Relaxed point defects in Cd4Te3Se (P-43m)

Each is one defect in a periodic cell, named by the atoms that it adds and removes. Nearby atoms may have rearranged, and its site needn't be the most stable one. Unless it was free, the lattice is the bulk crystal's, which may come from another functional.

As in place of one Te atom (AsCd48Se12Te35, atomic moments summing to 0.6 μB), relaxed in r2SCAN+rVV10:
96
Lattice="6.4136 12.8272 6.4136 6.4136 6.4136 -12.8272 -6.4136 12.8272 -6.4136" pbc="T T T"
Cd 1.345 20.845 -17.599
Te 3.164 19.274 -16.054
Te 0.004 16.027 -16.025
Cd 1.571 17.686 -14.373
Cd 4.823 20.797 -14.367
Cd 4.826 27.174 -14.366
Te 3.25 9.659 -12.784
Se 0.011 12.824 -12.809
Te -3.197 16.035 -12.827
Te 3.221 16.026 -12.817
Se 0.038 19.233 -12.806
Se 6.392 19.262 -12.825
Te 3.166 22.482 -12.844
Se 6.4 25.649 -12.821
Cd 1.577 14.351 -11.255
Cd 7.973 14.378 -11.255
Cd -1.527 17.69 -11.281
Cd 4.865 17.704 -11.271
Cd 1.573 20.8 -11.265
Cd 7.948 20.798 -11.276
Cd 4.846 24.096 -11.283
Cd 7.955 27.188 -11.277
Cd 5.057 11.212 -11.194
Te 3.268 6.461 -9.585
Te 0.009 9.622 -9.61
As 6.418 9.643 -9.618
Te -3.218 12.823 -9.607
Te 3.257 12.793 -9.627
Te 9.558 12.782 -9.579
Te -0.001 16.018 -9.595
Te 6.414 16.048 -9.605
Te 3.211 19.243 -9.593
Te 9.611 19.255 -9.615
Te -0.002 22.445 -9.604
Te 6.412 22.46 -9.606
Te 3.203 25.653 -9.608
Cd 5.076 8.028 -8.021
Cd 7.761 11.2 -8.003
Cd 1.575 11.282 -7.952
Cd 4.851 14.384 -7.953
Cd -1.573 14.373 -7.924
Cd 1.535 17.704 -7.94
Cd 7.961 17.707 -7.943
Cd 4.877 20.793 -7.941
Cd 11.26 20.804 -7.947
Cd 1.544 24.111 -7.946
Cd 7.984 24.096 -7.933
Cd 4.877 27.187 -7.95
Se 0.013 6.428 -6.411
Te -3.215 9.62 -6.403
Te 3.274 9.601 -6.45
Se 0.01 12.825 -6.407
Se 6.389 12.842 -6.39
Te -3.267 16.008 -6.356
Te 3.204 16.049 -6.398
Te 9.607 16.033 -6.398
Se -0.026 19.233 -6.386
Se 12.798 19.231 -6.415
Se 6.434 19.263 -6.387
Te 3.202 22.45 -6.396
Cd 1.579 7.974 -4.88
Cd -1.569 11.303 -4.859
Cd 1.542 14.381 -4.857
Cd 7.952 14.369 -4.855
Cd 4.876 17.71 -4.858
Cd 1.536 20.784 -4.856
Cd 8.006 20.802 -4.853
Cd 4.871 24.109 -4.851
Cd 4.854 11.281 -4.848
Cd -1.59 17.691 -4.844
Cd 11.266 17.688 -4.849
Te 0.002 3.213 -3.201
Te -3.203 6.411 -3.203
Te 3.221 6.411 -3.204
Te 0.009 9.639 -3.221
Te 3.202 12.836 -3.188
Te -0.014 16.035 -3.196
Te 6.432 16.059 -3.192
Te 3.203 19.244 -3.193
Te -0.026 22.43 -3.194
Cd 1.56 4.865 -1.536
Cd -1.53 7.955 -1.549
Cd 4.862 7.96 -1.527
Cd 1.534 11.293 -1.527
Cd 4.875 14.386 -1.54
Cd 1.536 17.695 -1.539
Cd 7.993 17.723 -1.545
Cd 4.868 20.796 -1.54
Cd 1.526 24.102 -1.533
Se 0.023 6.43 0.002
Te 3.204 9.631 0.016
Se 6.414 12.836 0.012
Te 3.208 16.042 0.006
Cd 4.877 17.704 1.545
Cd 4.865 11.292 1.561
Cd 7.965 14.381 1.553

C in place of one Te atom (CCd24Se6Te17, atomic moments summing to 1.2 μB), relaxed in r2SCAN+rVV10:
48
Lattice="6.4136 -6.4136 6.4136 6.4136 -6.4136 -6.4136 6.4136 12.8272 0" pbc="T T T"
Se 6.454 -6.38 -6.322
Cd 11.306 4.839 -4.845
Cd 7.594 -4.742 -4.455
Te 9.567 -6.419 -3.232
C 6.423 -3.209 -3.212
Te 9.54 -0.045 -3.186
Te 12.927 3.169 -3.208
Te 9.704 6.462 -3.201
Cd 5.251 -4.748 -1.908
Cd 7.566 -1.674 -1.916
Cd 14.376 -1.569 -1.588
Cd 11.285 1.516 -1.581
Cd 7.952 4.901 -1.594
Cd 11.309 -11.282 -1.501
Cd 8.079 -8.022 -1.453
Cd 11.237 -4.931 -1.487
Cd 1.597 -1.488 -1.494
Cd 4.749 1.603 -1.448
Te 3.394 -3.261 -0.193
Te 9.444 -3.147 -0.196
Se 6.449 -6.382 -0.09
Se 6.396 -0.025 -0.09
Te 9.623 3.219 -0.051
Te 16.036 -3.207 0.008
Se 12.847 -0.006 -0.006
Se 6.396 6.417 -0.008
Se 12.804 -6.454 0.095
Te 9.831 -9.568 0.184
Te 3.004 3.152 0.19
Cd 11.181 -1.562 1.446
Cd 8.057 7.977 1.444
Cd 7.993 -4.86 1.508
Cd 4.851 -1.544 1.508
Cd 7.957 1.523 1.489
Cd 14.411 1.563 1.537
Cd 4.826 4.856 1.549
Cd 11.29 4.91 1.486
Cd 14.361 -4.841 1.578
Cd 11.64 -8.086 1.953
Te 9.681 -6.408 3.18
Te 6.414 -3.211 3.193
Te 12.724 -3.18 3.204
Te 9.594 -0.017 3.201
Te 6.387 3.151 3.198
Te 12.856 3.269 3.193
Te 9.647 6.437 3.204
Cd 11.286 1.575 4.824
Cd 7.94 -1.553 4.909

C in place of one Te atom (CCd24Se6Te17, charge +2, atomic moments summing to 1.1 μB), loosely relaxed in r2SCAN+rVV10:
48
Lattice="6.4136 -6.4136 6.4136 6.4136 -6.4136 -6.4136 6.4136 12.8272 0" pbc="T T T"
Se 5.802 -5.481 -5.48
Cd 10.914 4.725 -4.514
Cd 8.252 -4.459 -4.424
C 5.976 -4.163 -4.17
Te 9.633 0.004 -3.256
Te 12.93 3.249 -3.322
Te 9.715 -6.451 -3.19
Te 6.405 3.176 -3.174
Te 12.856 -3.249 -3.12
Te 9.352 6.502 -3.096
Cd 5.102 -4.764 -2.092
Cd 2.082 -2.051 -2.073
Cd 10.995 -10.911 -1.661
Cd 7.886 -7.843 -1.583
Cd 11.338 1.612 -1.649
Cd 11.415 -5.022 -1.464
Cd 14.377 -1.502 -1.542
Cd 4.879 1.479 -1.534
Cd 7.862 4.82 -1.432
Cd 8.35 -1.192 -1.151
Se 6.36 -6.239 -0.178
Te 3.519 -3.328 -0.123
Se 12.729 -0.035 -0.067
Te 9.658 -3.32 -0.011
Te 15.995 -3.21 0
Te 3.273 3.214 0.009
Te 9.684 3.227 -0.03
Se 12.867 -6.621 0.111
Se 6.46 0.064 0.089
Te 15.791 3.326 0.075
Se 6.395 6.429 0.069
Cd 11.284 5.032 1.411
Cd 8.075 7.969 1.422
Cd 7.992 -5.002 1.524
Cd 14.314 -4.888 1.536
Cd 4.976 -1.593 1.549
Cd 14.154 1.517 1.502
Cd 11.561 -8.479 1.599
Cd 11.286 -1.603 1.562
Cd 8.057 1.638 1.615
Cd 4.942 4.815 1.608
Te 9.911 -6.53 3.016
Te 6.535 -3.265 3.229
Te 9.679 0.003 3.21
Te 12.689 3.279 3.169
Te 9.647 6.452 3.214
Cd 8.041 -1.528 4.872
Cd 11.293 1.538 4.923

C in place of one Te atom (CCd24Se6Te17, charge +1, atomic moments summing to 0.6 μB), loosely relaxed in r2SCAN+rVV10:
48
Lattice="6.4136 -6.4136 6.4136 6.4136 -6.4136 -6.4136 6.4136 12.8272 0" pbc="T T T"
Se 5.825 -5.545 -5.54
Cd 11.014 4.937 -4.6
Cd 8.196 -4.484 -4.452
C 5.938 -4.154 -4.169
Te 12.863 3.254 -3.343
Te 9.694 -6.45 -3.197
Te 9.604 0.007 -3.246
Te 6.38 3.17 -3.173
Te 12.843 -3.229 -3.129
Te 9.337 6.508 -3.048
Cd 5.232 -4.83 -2.152
Cd 2.132 -2.093 -2.093
Cd 14.403 -1.5 -1.56
Cd 11.325 1.615 -1.639
Cd 14.262 4.96 -1.609
Cd 11.093 -10.995 -1.472
Cd 11.376 -4.994 -1.48
Cd 4.824 1.468 -1.546
Cd 7.844 4.811 -1.433
Cd 8.304 -1.194 -1.147
Se 6.36 -6.275 -0.131
Te 3.555 -3.39 -0.145
Se 12.74 -0.033 -0.073
Te 9.623 -3.312 0.006
Te 16.027 -3.153 0.036
Te 3.251 3.228 0.006
Te 9.669 3.228 -0.01
Se 12.862 -6.563 0.075
Se 6.416 0.063 0.1
Te 15.775 3.364 0.063
Se 6.398 6.445 0.085
Cd 11.681 -8.554 1.521
Cd 14.323 -4.853 1.518
Cd 14.211 1.511 1.488
Cd 11.27 5.03 1.459
Cd 8.085 8 1.45
Cd 7.991 -5.035 1.573
Cd 4.934 -1.633 1.554
Cd 11.285 -1.587 1.554
Cd 8.034 1.625 1.618
Cd 4.92 4.834 1.6
Te 9.952 -6.572 2.98
Te 6.497 -3.287 3.244
Te 9.682 0.016 3.22
Te 12.705 3.262 3.171
Te 9.67 6.5 3.251
Cd 8.006 -1.524 4.845
Cd 11.288 1.571 4.948

C in place of one Te atom (CCd24Se6Te17, charge +4), loosely relaxed in r2SCAN+rVV10:
48
Lattice="6.4136 -6.4136 6.4136 6.4136 -6.4136 -6.4136 6.4136 12.8272 0" pbc="T T T"
Se 7.16 -4.513 -4.508
Cd 10.756 4.324 -4.495
Cd 10.402 -4.269 -4.187
C 5.889 -3.705 -3.709
Te 9.622 -0.048 -3.314
Te 12.918 3.159 -3.29
Te 9.523 6.462 -3.31
Te 12.836 -3.268 -3.154
Te 9.67 -6.666 -3.125
Cd 17.124 1.963 -2.061
Cd 4.884 -4.75 -1.869
Cd 11.278 1.54 -1.66
Cd 4.864 1.535 -1.589
Cd 7.955 4.867 -1.589
Cd 14.306 -1.434 -1.42
Cd 14.134 4.859 -1.425
Cd 11.359 -5.131 -1.335
Cd 8.246 -1.233 -1.265
Te 9.554 -3.358 -0.111
Te 3.34 -3.263 -0.056
Te 15.882 -3.348 -0.136
Te 9.611 3.183 -0.113
Te 3.166 3.272 -0.118
Se 6.419 6.458 -0.138
Se 12.677 6.558 -0.136
Se 12.602 -0.074 -0.027
Se 6.384 0.044 0.016
Te 15.869 3.188 0.035
Se 12.805 -6.644 0.211
Cd 14.147 1.44 1.446
Cd 11.23 4.911 1.366
Cd 4.981 4.978 1.431
Cd 7.988 7.898 1.393
Cd 7.932 -5.015 1.467
Cd 11.162 -1.71 1.525
Cd 5.011 -1.645 1.513
Cd 8.019 1.582 1.52
Cd 14.28 -4.9 1.565
Cd 11.278 -8.273 1.681
Te 9.703 -6.455 3.124
Te 9.564 -0.078 3.142
Te 12.667 3.197 3.072
Te 9.499 6.276 3.109
Te 6.506 -3.32 3.204
Te 12.802 -3.208 3.199
Cd 14.742 4.369 4.376
Cd 7.799 -1.416 4.793
Cd 11.222 1.487 4.757

C in place of one Te atom (CCd24Se6Te17, charge +3, atomic moments summing to 0.6 μB), loosely relaxed in r2SCAN+rVV10:
48
Lattice="6.4136 -6.4136 6.4136 6.4136 -6.4136 -6.4136 6.4136 12.8272 0" pbc="T T T"
Se 6.388 -4.781 -5.01
Cd 9.193 -4.755 -4.615
Cd 10.747 4.422 -4.409
C 5.722 -3.721 -3.77
Te 9.644 -0.039 -3.297
Te 6.506 3.212 -3.268
Te 12.902 3.162 -3.286
Te 9.499 6.521 -3.17
Te 9.843 -6.733 -2.976
Cd 17.156 2.06 -2.002
Cd 4.974 -4.656 -1.821
Cd 5.019 1.545 -1.629
Cd 11.306 1.527 -1.622
Cd 14.295 -1.541 -1.537
Cd 7.935 4.873 -1.513
Cd 14.139 4.889 -1.486
Cd 11.435 -4.974 -1.431
Cd 8.314 -1.236 -1.232
Te 3.374 3.333 -0.184
Se 6.288 -6.261 -0.126
Te 9.611 -3.338 -0.05
Te 15.987 -3.269 -0.112
Te 9.652 3.195 -0.079
Te 3.344 -3.229 -0.005
Se 12.694 -0.091 -0.044
Se 6.459 0.057 0.031
Se 6.396 6.413 -0.028
Te 15.831 3.274 0.059
Se 12.814 -6.584 0.164
Cd 14.206 1.435 1.448
Cd 11.246 4.948 1.41
Cd 7.997 7.891 1.418
Cd 7.969 -5.02 1.473
Cd 14.373 -4.91 1.49
Cd 5.088 -1.631 1.514
Cd 11.23 -1.658 1.555
Cd 8.072 1.598 1.58
Cd 4.997 4.841 1.574
Cd 11.327 -8.201 1.682
Te 12.701 3.192 3.079
Te 9.738 -6.419 3.164
Te 6.557 -3.316 3.211
Te 9.622 -0.064 3.201
Te 6.425 3.121 3.237
Te 9.56 6.349 3.163
Cd 14.788 4.366 4.37
Cd 11.292 1.492 4.824
Cd 7.867 -1.471 4.863

Li in place of one Cd atom (Cd23LiSe6Te18, charge +1), relaxed in r2SCAN+rVV10:
48
Lattice="6.4136 -6.4136 6.4136 6.4136 -6.4136 -6.4136 6.4136 12.8272 0" pbc="T T T"
Li 7.821 -4.96 -5.422
Cd 11.264 4.863 -4.902
Te 9.633 -0.023 -3.237
Te 6.488 3.253 -3.19
Te 12.828 3.25 -3.216
Te 9.672 6.452 -3.224
Te 9.001 -5.831 -3.016
Te 7.004 -3.816 -3.007
Cd 11.284 1.552 -1.582
Cd 4.859 1.69 -1.562
Cd 11.209 -4.702 -1.482
Cd 8.161 -1.615 -1.48
Cd 14.327 -1.608 -1.536
Cd 8.012 4.933 -1.537
Cd 14.208 4.928 -1.436
Cd 11.34 7.819 -1.43
Te 9.618 -9.619 -0.101
Se 12.859 -6.351 -0.118
Se 6.484 0.026 -0.146
Te 9.611 9.617 -0.076
Te 16.004 -3.224 0.012
Se 12.852 0.031 -0.035
Te 9.604 3.183 -0.033
Se 6.439 6.439 -0.001
Te 3.192 3.186 0.067
Te 9.691 -3.151 0.274
Se 12.759 6.355 0.262
Cd 11.022 -7.634 1.17
Cd 5.201 -1.799 1.162
Cd 7.959 1.539 1.528
Cd 14.408 1.546 1.515
Cd 4.889 4.879 1.495
Cd 7.947 7.995 1.546
Cd 14.36 -4.87 1.565
Cd 7.946 -4.872 1.689
Cd 11.407 -1.406 1.654
Cd 11.166 4.746 1.667
Te 9.623 0.062 3.216
Te 12.826 3.115 3.191
Te 6.379 3.182 3.167
Te 9.51 6.381 3.192
Te 9.693 -6.454 3.269
Te 6.358 -3.139 3.271
Cd 14.294 4.838 4.793
Cd 11.237 7.858 4.781
Cd 8.089 -1.567 4.866
Cd 11.275 1.551 4.919
Se 12.738 6.327 6.288

Li in place of one Cd atom (Cd47LiSe12Te36, charge -1), relaxed in r2SCAN+rVV10:
96
Lattice="6.4136 12.8272 6.4136 6.4136 6.4136 -12.8272 -6.4136 12.8272 -6.4136" pbc="T T T"
Te 3.134 19.352 -16.097
Te 0.007 16.053 -16.027
Cd 1.602 17.751 -14.415
Cd 4.834 20.756 -14.405
Te 3.232 9.622 -12.82
Se 0.005 12.832 -12.823
Se 6.417 12.81 -12.821
Te 3.201 16.039 -12.836
Se 0.003 19.245 -12.837
Te 3.218 22.457 -12.825
Cd 1.559 14.377 -11.272
Cd -1.535 17.706 -11.28
Cd 4.864 17.694 -11.29
Cd 1.55 20.787 -11.296
Cd 4.872 24.111 -11.278
Cd 4.933 11.226 -11.217
Te 6.531 9.55 -9.676
Te 3.226 6.417 -9.614
Te 0.007 9.622 -9.621
Te -3.201 12.831 -9.606
Te 3.215 12.812 -9.626
Te -0.007 16.026 -9.617
Te 6.412 16.033 -9.624
Te 3.204 19.24 -9.617
Te 0.002 22.445 -9.618
Te 6.423 22.455 -9.61
Te 3.214 25.661 -9.61
Cd 4.924 8.015 -8.004
Cd 7.93 11.253 -7.984
Cd 4.866 14.363 -7.965
Cd 1.536 17.687 -7.959
Cd 7.962 17.69 -7.961
Cd 4.869 20.786 -7.961
Cd 1.546 24.108 -7.958
Cd 4.883 27.217 -7.959
Cd 1.542 11.293 -7.945
Cd -1.593 14.429 -7.907
Cd 7.98 24.107 -7.94
Te 3.207 3.21 -6.408
Se 0.003 6.421 -6.41
Te -3.203 9.643 -6.411
Te 3.211 9.615 -6.422
Se -6.402 12.837 -6.404
Se -0.016 12.832 -6.409
Se 6.416 12.827 -6.411
Te 3.209 16.031 -6.411
Te 9.618 16.033 -6.407
Se -0.001 19.238 -6.412
Se 6.42 19.245 -6.41
Te 3.213 22.451 -6.409
Te -3.268 15.967 -6.306
Cd 1.553 7.968 -4.858
Cd 4.867 11.274 -4.876
Li -4.944 14.3 -4.949
Cd 1.53 14.373 -4.866
Cd 7.961 14.369 -4.869
Cd -1.576 17.664 -4.899
Cd 4.87 17.695 -4.866
Cd 11.306 17.716 -4.9
Cd 1.546 20.78 -4.871
Cd 7.984 20.789 -4.864
Cd 4.868 24.121 -4.854
Cd -1.599 11.341 -4.806
Te 0.005 3.208 -3.188
Te -3.205 6.419 -3.206
Te 3.198 6.402 -3.2
Te -0.014 9.626 -3.213
Te 3.207 12.826 -3.21
Te -0.001 16.042 -3.198
Te 6.42 16.037 -3.201
Te -3.201 19.237 -3.2
Te 3.215 19.246 -3.2
Te 0.006 22.445 -3.214
Cd 1.533 11.281 -1.55
Cd 1.602 4.818 -1.488
Cd 4.861 7.95 -1.548
Cd -1.533 7.955 -1.532
Cd 4.865 14.373 -1.547
Cd 1.544 17.697 -1.544
Cd 7.973 17.71 -1.546
Cd -1.549 20.791 -1.55
Cd 4.865 20.806 -1.533
Cd 1.511 24.131 -1.53
Te 3.2 9.62 -0.002
Se -0.004 12.835 -0.002
Se 6.415 12.832 0.005
Te 3.215 16.043 0.006
Se 0.006 19.253 0.007
Cd 1.547 7.942 1.548
Cd 4.863 11.276 1.546
Cd 1.544 14.375 1.542
Cd 1.554 20.81 1.549
Cd 7.964 14.377 1.564
Cd 4.885 17.695 1.562
Te 3.202 12.829 3.203
Cd 4.889 14.335 4.886

Li in place of one Cd atom (Cd47LiSe12Te36, atomic moments summing to 0.7 μB), loosely relaxed in r2SCAN+rVV10:
96
Lattice="6.4136 12.8272 6.4136 6.4136 6.4136 -12.8272 -6.4136 12.8272 -6.4136" pbc="T T T"
Li 1.44 20.677 -17.788
Te 0.007 16.055 -16.033
Cd 1.607 17.755 -14.435
Te 3.228 9.629 -12.824
Se 0.005 12.835 -12.824
Te 3.194 16.044 -12.842
Se 0.009 19.24 -12.849
Te 3.222 22.454 -12.83
Cd 1.559 14.375 -11.276
Cd -1.533 17.704 -11.286
Cd 4.863 17.696 -11.299
Cd 1.55 20.783 -11.298
Cd 4.873 24.109 -11.28
Cd 4.935 11.228 -11.235
Te 6.521 9.566 -9.685
Te 3.225 6.421 -9.618
Te 0.006 9.625 -9.621
Te -3.202 12.835 -9.605
Te 3.218 12.812 -9.633
Te -0.014 16.024 -9.612
Te 6.408 16.033 -9.633
Te 3.201 19.235 -9.619
Te 0.001 22.441 -9.622
Te 6.422 22.453 -9.613
Te 3.213 25.661 -9.615
Cd 4.933 8 -8.016
Cd 7.933 11.248 -7.988
Cd 1.55 11.288 -7.954
Cd 4.869 14.359 -7.97
Cd 1.537 17.685 -7.96
Cd 7.958 17.691 -7.966
Cd 4.866 20.785 -7.963
Cd 1.546 24.109 -7.962
Cd 4.882 27.213 -7.964
Cd -1.597 14.413 -7.9
Cd 7.974 24.108 -7.946
Te 3.21 3.213 -6.412
Se 0.005 6.422 -6.412
Te -3.204 9.643 -6.416
Te 3.223 9.609 -6.432
Se -0.014 12.825 -6.414
Se 6.417 12.819 -6.421
Te 3.21 16.028 -6.416
Te 9.605 16.024 -6.409
Se -0.002 19.234 -6.415
Se 6.418 19.246 -6.413
Te 3.213 22.455 -6.411
Te -3.266 15.979 -6.312
Cd 1.559 7.96 -4.862
Cd 4.871 11.273 -4.88
Cd 1.533 14.369 -4.87
Cd 7.954 14.362 -4.87
Cd -1.57 17.663 -4.897
Cd 4.869 17.695 -4.87
Cd 11.294 17.706 -4.906
Cd 1.548 20.777 -4.878
Cd 7.977 20.79 -4.869
Cd 4.868 24.122 -4.858
Cd -1.598 11.337 -4.818
Te -3.265 12.932 -3.277
Te 0.007 3.215 -3.188
Te -3.205 6.42 -3.208
Te 3.202 6.397 -3.201
Te -0.009 9.626 -3.226
Te 3.21 12.823 -3.217
Te 0.002 16.042 -3.197
Te 6.42 16.04 -3.205
Te -3.199 19.234 -3.202
Te 3.214 19.248 -3.205
Te 0.005 22.436 -3.227
Cd 1.531 11.281 -1.557
Cd -1.581 14.334 -1.587
Cd 4.867 14.372 -1.552
Cd 1.597 4.816 -1.484
Cd 4.861 7.946 -1.549
Cd -1.537 7.959 -1.542
Cd 1.551 17.695 -1.543
Cd 7.97 17.708 -1.549
Cd -1.547 20.786 -1.548
Cd 4.865 20.799 -1.536
Cd 1.504 24.122 -1.539
Se 0 6.401 -0.005
Te 3.197 9.62 -0.011
Se -0.005 12.835 -0.01
Se 6.417 12.833 0.001
Te 3.218 16.039 0.006
Se 0.007 19.248 0.004
Cd 1.546 7.942 1.542
Cd 4.862 11.279 1.539
Cd 1.541 14.372 1.537
Cd 1.554 20.804 1.546
Cd 7.962 14.377 1.559
Cd 4.884 17.694 1.558
Te 3.194 12.832 3.192
Cd 4.881 14.335 4.878
Se 6.41 12.825 6.408

Sb in place of one Se atom (Cd24SbSe5Te18, charge +1, atomic moments summing to 1.1 μB), relaxed in r2SCAN+rVV10:
48
Lattice="6.4136 -6.4136 6.4136 6.4136 -6.4136 -6.4136 6.4136 12.8272 0" pbc="T T T"
Cd 8.111 -4.731 -4.775
Cd 11.099 4.742 -4.787
Te 9.634 -6.458 -3.211
Te 6.386 -3.194 -3.222
Te 9.603 -0.004 -3.222
Te 12.817 3.182 -3.234
Te 9.569 6.433 -3.206
Cd 14.337 -1.555 -1.582
Cd 4.883 1.533 -1.579
Cd 14.295 4.902 -1.579
Cd 11.332 7.89 -1.58
Cd 11.267 -4.864 -1.546
Cd 1.68 -1.648 -1.531
Cd 7.959 -1.544 -1.539
Cd 11.248 1.532 -1.539
Cd 17.541 1.646 -1.532
Cd 7.943 4.841 -1.538
Te 15.986 -3.259 -0.063
Te 3.241 3.242 -0.061
Se 12.816 -6.426 -0.034
Te 9.59 -3.232 -0.004
Se 6.404 -0.004 -0.014
Se 12.81 -0.016 -0.027
Te 9.622 3.211 0.006
Te 15.927 3.28 0.007
Se 6.409 6.411 -0.02
Se 12.817 6.4 0.023
Te 9.711 9.523 0
Cd 11.272 -7.956 1.505
Cd 14.331 -4.899 1.539
Cd 4.88 -1.561 1.52
Cd 11.27 -1.559 1.516
Cd 7.948 1.537 1.526
Cd 14.329 1.535 1.516
Cd 4.882 4.891 1.546
Cd 7.954 7.949 1.514
Cd 7.948 -4.886 1.567
Cd 11.276 4.861 1.573
Te 9.635 -6.431 3.193
Te 6.39 -3.231 3.219
Te 12.822 -3.205 3.183
Te 9.617 -0.008 3.174
Te 6.391 3.187 3.183
Te 12.838 3.205 3.219
Te 9.598 6.414 3.203
Cd 7.945 -1.535 4.828
Cd 11.286 1.519 4.834
Sb 12.829 6.403 6.392

Sb in place of one Se atom (Cd24SbSe5Te18, charge +3), loosely relaxed in r2SCAN+rVV10:
48
Lattice="6.4136 -6.4136 6.4136 6.4136 -6.4136 -6.4136 6.4136 12.8272 0" pbc="T T T"
Sb 12.128 6.945 -5.145
Cd 8.831 -4.275 -4.463
Cd 10.846 4.05 -4.435
Te 6.259 -3.49 -3.645
Te 9.708 6.524 -3.559
Te 9.643 -0.029 -3.319
Te 9.748 -6.483 -3.212
Te 12.953 3.041 -3.105
Cd 7.755 -7.696 -1.69
Cd 11.376 -4.888 -1.558
Cd 14.345 -1.477 -1.635
Cd 5.009 1.529 -1.558
Cd 11.287 1.419 -1.534
Cd 7.866 4.695 -1.458
Cd 11.242 7.931 -1.512
Cd 8.263 -1.303 -1.318
Cd 17.512 1.637 -1.192
Te 15.944 -3.31 -0.182
Te 3.404 3.397 -0.214
Te 9.715 3.224 -0.053
Te 15.715 3.455 -0.084
Se 12.86 -6.447 -0.043
Se 6.343 -6.338 0.031
Te 9.575 -3.337 -0.042
Te 3.278 -3.17 0.009
Se 12.77 -0.123 -0.007
Se 6.468 0.004 0.03
Se 6.574 6.483 -0.047
Cd 11.16 -7.888 1.34
Cd 14.167 1.639 1.351
Cd 14.352 -4.911 1.48
Cd 11.2 -1.64 1.512
Cd 8.021 1.623 1.531
Cd 5.038 4.937 1.479
Cd 7.861 -4.828 1.617
Cd 5.037 -1.62 1.571
Cd 11.249 4.931 1.566
Cd 8.119 7.923 1.556
Te 9.72 -6.308 3.149
Te 12.875 -3.208 3.121
Te 9.624 -0.016 3.129
Te 6.426 3.218 3.171
Te 12.718 3.163 3.185
Te 9.725 6.473 3.313
Te 6.321 -3.329 3.376
Cd 8.42 -8.39 4.319
Cd 7.912 -1.51 4.745
Cd 11.292 1.414 4.853

Sb in place of one Se atom (Cd24SbSe5Te18, charge +2, atomic moments summing to 0.5 μB), loosely relaxed in r2SCAN+rVV10:
48
Lattice="6.4136 -6.4136 6.4136 6.4136 -6.4136 -6.4136 6.4136 12.8272 0" pbc="T T T"
Sb 6.069 -5.777 -5.686
Cd 8.704 -4.805 -4.697
Cd 11.089 4.727 -4.595
Te 6.232 -3.669 -3.733
Te 9.615 0 -3.282
Te 12.869 -3.184 -3.185
Te 12.831 3.123 -3.209
Te 9.408 6.448 -3.174
Te 9.826 -6.597 -3.039
Cd 14.384 -1.478 -1.554
Cd 4.975 1.551 -1.572
Cd 14.167 4.959 -1.62
Cd 11.203 7.891 -1.569
Cd 11.12 -11.05 -1.461
Cd 11.401 -4.844 -1.511
Cd 11.246 1.529 -1.541
Cd 7.876 4.816 -1.495
Cd 8.257 -1.29 -1.29
Te 3.339 3.297 -0.12
Se 12.9 -6.423 0
Te 9.601 -3.298 -0.004
Te 3.281 -3.204 0.037
Te 16.033 -3.162 -0.023
Se 6.451 0.038 0.029
Se 12.751 -0.047 -0.026
Te 9.626 3.228 -0.011
Te 15.749 3.35 -0.006
Se 6.42 6.431 0.023
Se 12.756 6.466 -0.002
Cd 11.229 -7.943 1.352
Cd 14.381 -4.823 1.515
Cd 5.017 -1.589 1.539
Cd 11.243 -1.578 1.543
Cd 14.204 1.551 1.492
Cd 11.209 4.946 1.538
Cd 7.99 7.927 1.528
Cd 7.918 -4.916 1.56
Cd 8.015 1.599 1.589
Cd 4.946 4.866 1.571
Te 9.739 -6.377 3.148
Te 6.443 -3.26 3.24
Te 12.838 -3.203 3.162
Te 9.644 0.003 3.205
Te 12.68 3.203 3.191
Te 9.651 6.495 3.259
Cd 14.823 4.399 4.358
Cd 7.95 -1.522 4.812
Cd 11.254 1.513 4.935
